Relaxed surfaces of WNi3 (Pmmn)

Miller indices refer to the conventional cell with roughly a = 4.2 Å, b = 5.0 Å, c = 4.4 Å. A slab's termination, or an adsorbate's site, needn't be the most stable one. Unless it was free, the lattice is the bulk crystal's, which may come from another functional.

A (001) slab (18 Ni and 6 W atoms), relaxed in PBEsol:
24
Lattice="4.19 0 0 0 4.9789 0 0 0 26.5476" pbc="T T F"
Ni 1.047 0.005 7.472
Ni 1.047 2.484 7.472
Ni 3.142 3.734 8.087
W 3.142 1.245 8.188
W 1.047 3.734 9.532
Ni 1.047 1.245 9.66
Ni 3.142 0 10.351
Ni 3.142 2.489 10.351
Ni 1.047 0.006 11.787
Ni 1.047 2.484 11.787
Ni 3.142 3.734 12.546
W 3.142 1.245 12.587
Ni 1.047 1.245 14.002
W 1.047 3.734 13.961
Ni 3.142 2.495 14.76
Ni 3.142 4.973 14.76
Ni 1.047 0 16.197
Ni 1.047 2.489 16.197
Ni 3.142 3.734 16.888
W 3.142 1.245 17.016
W 1.047 3.734 18.359
Ni 1.047 1.245 18.461
Ni 3.142 2.495 19.076
Ni 3.142 4.974 19.076

A (100) slab (18 Ni and 6 W atoms), relaxed in PBEsol:
24
Lattice="4.4046 0 0 0 4.9789 0 0 0 25.2149" pbc="T T F"
Ni 1.472 0.022 7.396
Ni 3.658 1.245 7.387
Ni 1.472 2.468 7.396
W 3.724 3.734 7.48
W 0.674 1.245 9.419
Ni 2.905 2.496 9.479
Ni 0.704 3.734 9.475
Ni 2.905 4.972 9.479
Ni 1.495 0.012 11.55
Ni 3.681 1.245 11.564
Ni 1.495 2.478 11.55
W 3.716 3.734 11.576
W 0.689 1.245 13.639
Ni 2.909 2.501 13.664
Ni 0.723 3.734 13.651
Ni 2.909 4.967 13.664
Ni 1.5 0.006 15.736
Ni 3.7 1.245 15.74
Ni 1.5 2.483 15.736
W 3.731 3.734 15.796
W 0.68 1.245 17.734
Ni 2.933 2.511 17.819
Ni 0.747 3.734 17.828
Ni 2.933 4.957 17.819

A (011) slab (24 Ni and 8 W atoms), relaxed in PBEsol:
32
Lattice="4.19 0 0 0 6.6476 0 0 0 27.3718" pbc="T T F"
Ni 3.142 2.391 7.428
Ni 1.047 0.926 7.68
Ni 3.142 4.714 8.304
W 1.047 3.263 8.468
W 3.142 0.504 8.984
Ni 1.047 5.684 9.238
Ni 3.142 2.864 9.912
Ni 1.047 1.439 10.116
Ni 3.142 5.248 10.682
Ni 1.047 3.8 10.924
Ni 3.142 0.985 11.497
W 1.047 6.174 11.726
W 3.142 3.407 12.358
Ni 1.047 1.933 12.554
Ni 3.142 5.788 13.149
Ni 1.047 4.339 13.411
Ni 3.142 1.497 13.961
Ni 1.047 0.049 14.223
Ni 3.142 3.904 14.818
W 1.047 2.43 15.013
W 3.142 6.31 15.646
Ni 1.047 4.852 15.875
Ni 3.142 2.037 16.448
Ni 1.047 0.589 16.69
Ni 3.142 4.398 17.256
Ni 1.047 2.973 17.459
Ni 3.142 0.153 18.134
W 1.047 5.333 18.388
W 3.142 2.574 18.904
Ni 1.047 1.123 19.068
Ni 3.142 4.911 19.692
Ni 1.047 3.446 19.944

A (021) slab (30 Ni and 10 W atoms), relaxed in PBEsol:
40
Lattice="4.19 0 0 0 10.1189 0 0 0 24.122" pbc="T T F"
Ni 3.142 1.242 7.393
Ni 3.142 3.744 7.517
Ni 3.142 8.81 7.494
W 3.142 6.282 7.57
Ni 1.047 5.011 7.998
Ni 1.047 7.557 8.008
Ni 1.047 10.06 8.046
W 1.047 2.443 8.081
W 3.142 0.04 9.507
Ni 3.142 2.541 9.615
Ni 3.142 5.038 9.582
Ni 3.142 7.582 9.598
Ni 1.047 1.267 10.229
Ni 1.047 3.764 10.244
W 1.047 6.295 10.163
Ni 1.047 8.83 10.228
Ni 3.142 1.291 11.735
Ni 3.142 6.368 11.729
Ni 3.142 8.878 11.719
W 3.142 3.846 11.76
Ni 1.047 2.543 12.387
Ni 1.047 5.075 12.403
Ni 1.047 7.585 12.393
W 1.047 10.107 12.362
Ni 3.142 0.071 13.878
Ni 3.142 2.567 13.893
Ni 3.142 5.124 13.894
W 3.142 7.658 13.959
Ni 1.047 1.293 14.507
Ni 1.047 6.372 14.524
Ni 1.047 8.915 14.54
W 1.047 3.794 14.615
W 3.142 1.391 16.041
Ni 3.142 3.893 16.076
Ni 3.142 6.396 16.114
Ni 3.142 8.943 16.124
Ni 1.047 0.09 16.605
Ni 1.047 5.144 16.628
W 1.047 7.672 16.552
Ni 1.047 2.593 16.729
